Relaxed surfaces of BaHfSe3 (Cmcm)

Miller indices refer to the conventional cell with roughly a = 4.0 Å, b = 13.9 Å, c = 10.0 Å. A slab's termination, or an adsorbate's site, needn't be the most stable one. Unless it was free, the lattice is the bulk crystal's, which may come from another functional.

A (130) slab (6 Ba, 6 Hf and 18 Se atoms), relaxed in r2SCAN+rVV10:
30
Lattice="8.9603 0 0 0 10.147 0 0 0 23.0891" pbc="T T F"
Se 5.767 2.537 7.914
Ba 2.594 2.537 7.984
Se 8.817 0.5 8.332
Se 8.817 4.574 8.332
Se 6.805 7.61 8.805
Hf 6.352 0.127 8.866
Hf 6.352 4.947 8.866
Se 3.712 5.505 8.903
Ba 1.123 7.61 8.891
Se 3.712 9.716 8.903
Ba 8.899 2.537 10.963
Se 3.119 2.537 11.106
Se 6.306 0.555 11.37
Se 6.306 4.518 11.37
Hf 3.671 0 11.545
Hf 3.671 5.073 11.545
Se 1.036 5.629 11.72
Se 1.036 9.592 11.72
Se 4.223 7.61 11.983
Ba 7.403 7.61 12.126
Se 3.629 0.431 14.186
Ba 6.218 2.537 14.198
Se 3.629 4.642 14.186
Hf 0.99 5.2 14.223
Hf 0.99 10.02 14.223
Se 0.537 2.537 14.285
Se 7.485 5.573 14.757
Se 7.485 9.647 14.757
Ba 4.748 7.61 15.105
Se 1.575 7.61 15.175

A (130) slab with CO added as an adsorbate (6 Ba, 1 C, 6 Hf, 1 O and 18 Se atoms), relaxed in r2SCAN+rVV10 with the first 16 atoms held:
32
Lattice="8.9603 0 0 0 10.147 0 0 0 23.0891" pbc="T T F"
Ba 2.594 2.537 6.734
Se 5.767 2.537 6.664
Se 8.817 0.5 7.082
Se 8.817 4.574 7.082
Hf 6.352 0.127 7.616
Hf 6.352 4.947 7.616
Ba 1.123 7.61 7.641
Se 6.805 7.61 7.555
Se 3.712 5.505 7.653
Se 3.712 9.716 7.653
Ba 8.899 2.537 9.713
Se 3.119 2.537 9.856
Se 6.306 0.555 10.12
Se 6.306 4.518 10.12
Hf 3.671 0 10.295
Hf 3.671 5.073 10.295
Se 1.074 5.639 10.45
Se 1.04 9.586 10.467
Se 4.244 7.616 10.741
Ba 7.422 7.594 10.87
Se 3.612 0.435 12.945
Ba 6.19 2.519 12.926
Se 3.664 4.649 12.945
Se 0.509 2.515 13.01
Hf 0.981 5.175 13.018
Hf 0.984 10.005 12.97
Se 7.477 9.637 13.503
Se 7.483 5.554 13.555
Se 1.584 7.626 13.935
Ba 4.752 7.628 13.856
C 1.272 4.69 15.272
O 1.395 4.448 16.37

A (130) slab with CO added as an adsorbate (6 Ba, 1 C, 6 Hf, 1 O and 18 Se atoms), relaxed in r2SCAN+rVV10 with the first 16 atoms held:
32
Lattice="8.9603 0 0 0 10.147 0 0 0 23.0891" pbc="T T F"
Ba 2.594 2.537 6.734
Se 5.767 2.537 6.664
Se 8.817 0.5 7.082
Se 8.817 4.574 7.082
Hf 6.352 0.127 7.616
Hf 6.352 4.947 7.616
Ba 1.123 7.61 7.641
Se 6.805 7.61 7.555
Se 3.712 5.505 7.653
Se 3.712 9.716 7.653
Ba 8.899 2.537 9.713
Se 3.119 2.537 9.856
Se 6.306 0.555 10.12
Se 6.306 4.518 10.12
Hf 3.671 0 10.295
Hf 3.671 5.073 10.295
Se 1.036 5.628 10.466
Se 1.037 9.592 10.466
Se 4.223 7.61 10.734
Ba 7.398 7.61 10.887
Se 3.623 0.431 12.937
Ba 6.204 2.537 12.948
Se 3.623 4.643 12.937
Se 0.528 2.537 13.031
Hf 0.991 5.197 12.969
Hf 0.992 10.023 12.969
Se 7.48 5.561 13.504
Se 7.48 9.66 13.504
Se 1.553 7.61 13.92
Ba 4.744 7.61 13.894
C 6.988 7.617 16.041
O 7.926 7.618 16.668
